Relaxed crystal structures

CrRh2Zn (Fm-3m), relaxed in PBE:
{"group": "Fm-3m", "cell": {"a": 6.021}, "sites": [["Cr", "4a", 0, 0, 0], ["Zn", "4b", 0.5, 0.5, 0.5], ["Rh", "8c", 0.25, 0.25, 0.25]]}

TiCrRh2 (Fm-3m), relaxed in PBE:
{"group": "Fm-3m", "cell": {"a": 6.151}, "sites": [["Cr", "4a", 0, 0, 0], ["Ti", "4b", 0.5, 0.5, 0.5], ["Rh", "8c", 0.25, 0.25, 0.25]]}
